Relaxed crystal structures

NaZr2Te4 (P2/m), relaxed in r2SCAN:
{"group": "P2/m", "cell": {"a": 6.999, "b": 4.052, "c": 7.817, "beta": 90.02}, "sites": [["Na", "1a", 0, 0, 0], ["Zr", "1c", 0, 0, 0.5], ["Zr", "1h", 0.5, 0.5, 0.5], ["Te", "2m", 0.3352, 0, 0.2749], ["Te", "2n", 0.1695, 0.5, 0.7268]]}
